Relaxed surfaces of Bi2OS2 (P4/nmm)

Miller indices refer to the conventional cell with roughly a = 4.0 Å, c = 14.1 Å. A slab's termination, or an adsorbate's site, needn't be the most stable one. Unless it was free, the lattice is the bulk crystal's, which may come from another functional.

A (001) slab (4 Bi, 2 O and 4 S atoms), relaxed in r2SCAN+rVV10:
10
Lattice="3.948 0 0 0 3.948 0 0 0 25.3778" pbc="T T F"
S 0.987 0.987 7.261
Bi 2.961 2.961 7.611
S 2.961 2.961 10.095
Bi 0.987 0.987 11.438
O 2.961 0.987 12.689
O 0.987 2.961 12.689
Bi 2.961 2.961 13.94
S 0.987 0.987 15.283
Bi 0.987 0.987 17.767
S 2.961 2.961 18.117
